Relaxed structures: Ge0.875Sn0.125/Si0.625Ge0.25Sn0.125 on Ge0.9Sn0.1(110)

Each layer is strained to the substrate's lattice, and an alloy is one quasirandom cell.

Bulk Si0.625Ge0.25Sn0.125, strained in its (110) plane (8 Ge, 20 Si and 4 Sn atoms), relaxed in r2SCAN+rVV10:
32
Lattice="8.1162 0 0 0 11.478 0 0 0 7.8709" pbc="T T T"
Si 1.925 4.25 1.039
Si 0.029 5.747 1.011
Sn 4.04 5.758 1.032
Si 2.034 9.95 1.015
Si 6.072 9.991 1.028
Ge 4.051 11.383 0.99
Si 6.209 4.351 1.113
Ge 8.111 11.307 1.119
Ge 4.062 1.471 2.924
Si 1.972 2.768 2.869
Si 0.008 7.228 2.931
Si 6.089 8.592 2.926
Si 8.11 1.401 2.965
Si 6.141 2.871 2.952
Si 4.059 7.343 3.033
Si 2.03 8.59 2.964
Ge 6.078 4.481 4.793
Si 0.041 11.358 4.772
Sn 2.045 4.38 4.881
Si 4.128 5.922 4.875
Si 8.05 5.888 4.902
Si 1.991 9.996 4.876
Ge 6.116 10.04 4.868
Ge 4.005 11.446 4.916
Si 4.045 7.284 6.804
Sn 0.069 1.291 6.864
Si 3.984 1.342 6.92
Sn 6.002 2.928 6.882
Si 0.013 7.181 6.911
Si 2.004 8.61 6.866
Ge 6.11 8.611 6.91
Ge 2.118 2.844 6.987

A superlattice of the two layers (72 Ge, 40 Si and 16 Sn atoms), relaxed in r2SCAN:
128
Lattice="8.1162 0 0 0 11.478 0 0 0 32.0975" pbc="T T T"
Ge 0.014 5.801 0.945
Ge 2.058 4.365 1.034
Ge 4.055 5.845 1.035
Ge 2.04 9.938 0.99
Ge 6.066 9.997 1.008
Ge 4.048 11.417 1.001
Ge 6.074 4.448 1.109
Ge 0 11.328 1.169
Ge 2.034 2.804 2.918
Ge 4.077 1.459 2.953
Ge 8.092 1.459 3.038
Ge 6.073 2.919 3.035
Ge 8.088 7.19 2.984
Ge 2.037 8.529 2.997
Ge 6.071 8.642 3.033
Ge 4.08 7.19 3.09
Ge 8.035 5.705 4.943
Ge 4.124 0.174 5.045
Ge 6.073 10.195 4.961
Ge 8.047 0.147 5.113
Sn 2.036 4.23 5.07
Ge 6.065 4.273 5.111
Ge 4.119 5.774 5.103
Sn 2.042 10.1 5.078
Sn 0.053 7.094 7.133
Sn 6.012 8.743 7.119
Ge 4.088 1.449 7.181
Ge 8.081 1.443 7.208
Ge 6.088 2.905 7.195
Ge 4.021 7.111 7.166
Ge 2.122 8.62 7.223
Ge 2.022 2.804 7.251
Ge 4.064 0.024 9.224
Ge 8.114 0.006 9.219
Ge 2.042 4.267 9.231
Ge 6.069 4.293 9.225
Ge 4.06 5.711 9.192
Ge 2.046 10.053 9.217
Ge 8.111 5.64 9.285
Ge 6.079 10.134 9.286
Ge 4.069 1.455 11.212
Ge 8.101 1.472 11.198
Ge 2.045 2.793 11.161
Ge 6.065 2.887 11.232
Ge 4.084 7.176 11.179
Ge 8.085 7.175 11.211
Ge 2.032 8.54 11.168
Ge 6.079 8.643 11.216
Ge 8.051 0.1 13.228
Ge 8.037 5.734 13.199
Ge 4.12 5.812 13.231
Ge 6.08 10.153 13.176
Ge 4.123 0.129 13.268
Sn 2.039 4.259 13.281
Ge 6.065 4.297 13.279
Sn 2.035 10.051 13.301
Ge 8.078 1.389 15.319
Ge 4.018 7.161 15.271
Ge 4.093 1.441 15.381
Ge 1.995 2.781 15.439
Ge 6.117 2.898 15.358
Sn 0.046 7.041 15.441
Sn 6.038 8.752 15.366
Ge 2.092 8.623 15.483
Si 1.913 4.147 17.423
Si 6.203 4.183 17.402
Sn 4.051 5.625 17.389
Si 2.044 10.053 17.428
Ge 0 11.456 17.364
Ge 4.066 11.457 17.401
Si 0.008 5.564 17.548
Si 6.086 10.13 17.501
Si 0.004 1.401 19.33
Si 1.983 2.742 19.286
Si 6.131 2.82 19.321
Si 0 7.204 19.323
Si 4.062 7.328 19.329
Si 2.021 8.594 19.314
Si 6.099 8.592 19.29
Ge 4.056 1.467 19.356
Ge 6.077 4.493 21.121
Si 0.042 11.316 21.112
Sn 2.048 4.403 21.247
Si 4.131 5.945 21.217
Si 8.048 5.898 21.298
Si 1.991 9.955 21.255
Ge 6.115 10.001 21.256
Ge 4.003 11.402 21.301
Sn 0.068 1.283 23.198
Sn 5.997 2.924 23.213
Si 4.047 7.273 23.177
Si 2.003 8.59 23.245
Si 3.983 1.329 23.282
Ge 2.12 2.839 23.339
Si 0.012 7.17 23.303
Ge 6.112 8.594 23.3
Si 0.029 5.731 25.248
Si 2.036 9.946 25.246
Ge 4.052 11.379 25.228
Si 1.923 4.235 25.271
Si 6.211 4.334 25.334
Sn 4.041 5.744 25.284
Si 6.072 9.989 25.267
Ge 8.113 11.305 25.346
Si 1.97 2.755 27.096
Si 0.007 7.22 27.149
Si 8.111 1.387 27.211
Ge 4.062 1.468 27.156
Si 6.144 2.856 27.177
Si 2.028 8.584 27.186
Si 6.093 8.59 27.158
Si 4.061 7.339 27.295
Ge 6.081 4.468 29.018
Si 0.046 11.366 29.049
Sn 2.045 4.376 29.094
Si 4.132 5.902 29.139
Si 8.05 5.879 29.103
Si 1.999 9.993 29.09
Ge 6.112 10.041 29.094
Ge 4.004 11.436 29.138
Si 2.02 8.584 31.045
Sn 0.084 1.332 31.15
Si 3.983 1.333 31.134
Sn 5.981 2.923 31.115
Si 0.014 7.218 31.061
Si 4.045 7.225 31.112
Ge 6.095 8.582 31.101
Ge 2.156 2.862 31.207
